Relaxed structures: Fm-3m Na2Te(110) on R-3m KPrS2(10-14)

3 cells of Na2Te(110) on 3 of KPrS2(10-14), with [1-1-2] along [20-2-1]; the film is strained by +0.9% and −0.9% in the plane and +0.1% along its normal. The learned potential PET-MAD placed the film on the substrate, for up to three pairs of terminations. DFT then relaxed up to 6 Å on each side of the interface, with the rest of the substrate held and the rest of the film rigid, and the same atoms of each slab alone.

The strained slab of Fm-3m Na2Te(110) alone (48 Na and 24 Te atoms), relaxed in r2SCAN+rVV10:
72
Lattice="0 8.7677 0 -12.6218 0 0 0 0 32" pbc="T T F"
Te -12.548 0.029 7.109
Te -4.134 2.951 7.109
Te -8.341 5.874 7.109
Na -2.964 0.163 7.178
Na -1.101 2.814 7.18
Na -7.171 3.085 7.178
Na -5.309 5.737 7.18
Na -11.379 6.008 7.178
Na -9.516 8.659 7.18
Na -11.501 1.473 9.62
Te -8.344 1.495 9.556
Na -5.185 1.51 9.619
Te -12.551 4.417 9.556
Na -9.392 4.432 9.619
Na -3.086 4.395 9.62
Na -7.293 7.318 9.62
Te -4.136 7.34 9.556
Na -0.978 7.355 9.619
Te -12.551 0.031 12.164
Na -9.398 0.033 12.164
Na -3.082 0.029 12.163
Na -7.289 2.951 12.163
Te -4.136 2.954 12.164
Na -0.984 2.955 12.164
Na -11.496 5.874 12.163
Te -8.344 5.877 12.164
Na -5.191 5.878 12.164
Na -11.496 1.49 14.721
Te -8.344 1.493 14.721
Na -5.191 1.494 14.721
Te -12.551 4.415 14.721
Na -9.398 4.417 14.721
Na -3.082 4.413 14.721
Na -7.289 7.335 14.721
Te -4.136 7.338 14.721
Na -0.984 7.339 14.721
Te -12.551 0.031 17.278
Na -9.398 0.033 17.278
Na -3.082 0.029 17.278
Na -7.289 2.951 17.278
Te -4.136 2.954 17.278
Na -0.984 2.955 17.278
Na -11.496 5.874 17.278
Te -8.344 5.877 17.278
Na -5.191 5.878 17.278
Na -11.496 1.49 19.835
Te -8.344 1.493 19.835
Na -5.191 1.494 19.836
Te -12.551 4.415 19.835
Na -9.398 4.417 19.836
Na -3.082 4.413 19.835
Na -7.289 7.335 19.835
Te -4.136 7.338 19.835
Na -0.984 7.339 19.836
Te -12.552 0.034 22.444
Na -9.393 0.048 22.379
Na -3.089 0.011 22.38
Na -7.296 2.934 22.38
Te -4.137 2.956 22.444
Na -0.979 2.971 22.379
Na -11.504 5.856 22.38
Te -8.344 5.879 22.444
Na -5.186 5.893 22.379
Na -5.308 1.353 24.82
Na -11.379 1.623 24.821
Na -9.515 4.276 24.82
Na -2.964 4.546 24.821
Na -1.101 7.198 24.82
Na -7.171 7.468 24.821
Te -8.342 1.489 24.891
Te -12.549 4.411 24.891
Te -4.134 7.334 24.891
